Relaxed structures: I41/amd Sn(110) on Fm-3m Na2S(111)

6 cells of Sn(110) on 4 of Na2S(111), with [1-10] along [1-21]; the film is strained by −3.9% and −4.2% in the plane and +3.8% along its normal. The learned potential PET-MAD placed the film on the substrate, for up to three pairs of terminations. DFT then relaxed up to 6 Å on each side of the interface, with the rest of the substrate held and the rest of the film rigid, and the same atoms of each slab alone.

The interface (Na40S20Sn36), relaxed in r2SCAN+rVV10:
96
Lattice="0 7.9313 0 -9.1583 0 0 0 0 43.2" pbc="T T F"
Na -6.864 1.322 6.61
Na -2.284 1.322 6.61
Na -9.153 5.288 6.61
Na -4.574 5.288 6.61
S -9.15 2.645 7.463
S -4.571 2.645 7.463
S -6.861 6.611 7.463
S -2.282 6.611 7.463
Na -9.147 0.006 8.44
Na -4.568 0.006 8.44
Na -6.858 3.972 8.44
Na -2.278 3.972 8.44
Na -4.585 2.64 10.292
Na -0.006 2.64 10.292
Na -6.875 6.606 10.292
Na -2.296 6.606 10.292
S -4.579 0 11.224
S 0 0 11.224
S -6.869 3.966 11.224
S -2.29 3.966 11.224
Na -6.869 1.322 12.158
Na -2.29 1.322 12.158
Na -4.579 5.287 12.158
Na 0 5.287 12.158
Na -4.579 0 14.028
Na 0 0 14.028
Na -6.869 3.966 14.028
Na -2.29 3.966 14.028
S -6.869 1.322 14.962
S -2.29 1.322 14.962
S -4.579 5.287 14.962
S 0 5.287 14.962
Na -4.579 2.644 15.897
Na 0 2.644 15.897
Na -6.869 6.609 15.897
Na -2.29 6.609 15.897
Na -6.869 1.322 17.767
Na -2.29 1.322 17.767
Na -4.579 5.287 17.767
Na 0 5.287 17.767
S -4.594 2.626 18.727
S -9.136 2.659 18.672
S -6.855 6.59 18.726
S -2.31 6.626 18.672
Na -9.154 0.007 19.583
Na -6.853 3.956 19.632
Na -2.293 3.973 19.581
Na -4.594 7.923 19.628
Na -0.017 2.66 21.466
Na -2.266 6.63 21.47
Na -4.53 2.622 21.581
Na -6.92 6.585 21.573
S -0.025 0.01 22.298
S -2.257 3.98 22.29
S -4.614 7.913 22.537
S -6.84 3.948 22.566
Na -7.123 1.234 23.517
Na -2.068 1.449 23.523
Na -4.33 5.211 23.496
Na -0.194 5.388 23.513
Sn -4.618 0.013 25.235
Sn -6.81 3.941 25.279
Sn -4.014 2.894 25.922
Sn -1.898 6.834 25.929
Sn -0.351 2.85 26.001
Sn -7.458 6.819 26.02
Sn -3.348 5.181 27.903
Sn -1.901 1.015 27.954
Sn -7.966 1.184 28.025
Sn -0.231 5.01 27.971
Sn -4.981 1.268 28.237
Sn -6.304 5.222 28.291
Sn -2.182 3.31 30.082
Sn -3.629 7.196 30.168
Sn -0.584 7.189 30.164
Sn -8.285 3.198 30.255
Sn -5.202 3.227 30.295
Sn -6.733 7.193 30.308
Sn -6.354 1.324 32.301
Sn -3.301 1.324 32.301
Sn -0.248 1.324 32.301
Sn -7.88 5.29 32.301
Sn -4.828 5.29 32.301
Sn -1.775 5.29 32.301
Sn -7.121 3.306 34.492
Sn -4.068 3.306 34.492
Sn -1.016 3.306 34.492
Sn -8.647 7.272 34.492
Sn -5.595 7.272 34.492
Sn -2.542 7.272 34.492
Sn -7.875 1.321 36.58
Sn -4.822 1.321 36.58
Sn -1.769 1.321 36.58
Sn -6.348 5.286 36.58
Sn -3.296 5.286 36.58
Sn -0.243 5.286 36.58

The strained slab of I41/amd Sn(110) alone (Sn36), relaxed in r2SCAN+rVV10:
36
Lattice="0 7.9313 0 -9.1583 0 0 0 0 24" pbc="T T F"
Sn -7.725 3.648 6.717
Sn -4.672 3.646 6.718
Sn -1.62 3.646 6.717
Sn -6.198 7.613 6.718
Sn -3.146 7.611 6.718
Sn -0.094 7.613 6.717
Sn -7.748 1.527 8.762
Sn -4.695 1.526 8.764
Sn -1.642 1.526 8.763
Sn -6.223 5.492 8.762
Sn -3.17 5.491 8.764
Sn -0.117 5.492 8.763
Sn -6.127 3.399 10.97
Sn -3.074 3.399 10.97
Sn -0.021 3.399 10.97
Sn -7.652 7.364 10.97
Sn -4.599 7.364 10.97
Sn -1.546 7.364 10.97
Sn -6.338 1.312 13.045
Sn -3.285 1.312 13.045
Sn -0.232 1.312 13.045
Sn -7.864 5.278 13.045
Sn -4.812 5.278 13.045
Sn -1.759 5.278 13.045
Sn -7.105 3.295 15.236
Sn -4.052 3.295 15.236
Sn -0.999 3.295 15.236
Sn -8.631 7.26 15.236
Sn -5.579 7.26 15.236
Sn -2.526 7.26 15.236
Sn -7.859 1.309 17.324
Sn -4.806 1.309 17.324
Sn -1.753 1.309 17.324
Sn -6.332 5.275 17.324
Sn -3.28 5.275 17.324
Sn -0.227 5.275 17.324
